Relaxed surfaces of MgPtZnO4 (P4122)

Miller indices refer to the conventional cell with roughly a = 6.0 Å, c = 8.5 Å. A slab's termination, or an adsorbate's site, needn't be the most stable one. Unless it was free, the lattice is the bulk crystal's, which may come from another functional.

A (001) slab (16 Mg, 64 O, 16 Pt and 16 Zn atoms), relaxed in r2SCAN:
112
Lattice="6.0047 0 0 0 12.0093 0 0 0 31.5758" pbc="T T F"
O 1.488 8.778 7.135
O 1.527 6.1 7.207
Mg 0.02 7.44 7.278
Pt 2.992 7.432 7.338
O 4.5 6.152 7.361
O 4.475 8.819 7.43
Zn 1.5 4.784 8.507
Zn 1.452 9.986 8.516
O 3.191 1.504 9.25
O 5.896 1.499 9.327
Mg 4.61 5.941 9.325
O 3.136 7.526 9.294
Mg 4.533 0.051 9.444
Pt 4.559 2.908 9.45
O 5.927 7.541 9.392
Pt 4.542 8.996 9.408
O 5.95 4.416 9.522
O 3.153 4.462 9.525
O 3.121 10.494 9.488
O 5.871 10.499 9.461
Zn 1.577 1.502 10.333
Zn 1.478 7.511 10.521
O 4.483 3.157 11.409
O 4.472 5.928 11.438
Pt 3.011 4.549 11.532
Mg 0.017 4.585 11.53
O 4.489 9.177 11.466
Pt 2.996 10.57 11.528
Mg 5.996 10.6 11.536
O 4.464 11.934 11.482
O 1.527 3.138 11.641
O 1.561 5.917 11.614
O 1.511 9.166 11.632
O 1.528 11.947 11.578
Zn 4.503 1.485 12.62
Zn 4.506 7.524 12.577
O 2.863 10.521 13.546
Mg 1.436 0.028 13.638
O 0.08 4.477 13.581
O 2.868 4.505 13.563
O 0.098 10.498 13.595
O 0.084 1.561 13.732
Pt 1.462 3.019 13.658
Mg 1.439 6.014 13.675
O 0.096 7.552 13.724
Pt 1.463 9.026 13.657
O 2.868 1.538 13.769
O 2.867 7.532 13.767
Zn 4.502 4.526 14.735
Zn 4.503 10.521 14.714
O 1.537 0.11 15.708
O 1.514 2.885 15.686
O 1.534 6.111 15.727
O 1.513 8.89 15.674
O 4.47 0.106 15.849
Mg 0.003 1.455 15.792
Pt 3.003 1.48 15.789
Pt 3.002 7.485 15.786
Mg 6.002 7.459 15.783
O 4.491 2.885 15.902
O 4.468 6.115 15.867
O 4.491 8.89 15.89
Zn 1.503 10.531 16.841
Zn 1.501 4.517 16.862
O 3.138 1.527 17.809
O 3.136 7.542 17.807
O 5.92 7.566 17.844
Mg 4.566 0.009 17.901
O 5.909 1.547 17.852
Pt 4.542 3.021 17.919
Mg 4.569 6.033 17.938
Pt 4.543 9.024 17.918
O 3.142 4.516 18.03
O 5.907 4.493 17.981
O 3.137 10.51 18.013
O 5.925 10.481 17.995
Zn 1.499 1.52 18.998
Zn 1.502 7.49 18.956
O 4.493 3.162 19.943
O 4.478 9.143 19.934
Mg 0.009 4.595 20.039
Pt 3.009 4.566 20.047
O 4.477 5.943 19.998
Pt 2.993 10.554 20.043
Mg 5.988 10.59 20.046
O 4.444 11.921 19.962
O 1.516 3.172 20.11
O 1.54 5.93 20.094
O 1.533 11.933 20.138
O 1.522 9.162 20.166
Zn 4.527 1.506 21.055
Zn 4.428 7.507 21.243
O 0.133 4.495 22.114
O 2.884 4.49 22.088
Mg 1.472 6.056 22.132
Pt 1.446 8.913 22.126
O 0.055 10.42 22.054
O 2.852 10.466 22.05
O 0.078 1.536 22.184
Pt 1.463 2.992 22.168
O 0.108 7.504 22.249
O 2.869 1.521 22.282
O 2.813 7.509 22.326
Mg 1.394 11.945 22.25
Zn 4.553 3.981 23.06
Zn 4.505 10.789 23.069
O 1.53 2.815 24.146
O 1.504 0.148 24.215
Pt 3.013 1.427 24.237
Mg 5.985 1.435 24.298
O 4.477 0.096 24.369
O 4.517 2.773 24.441
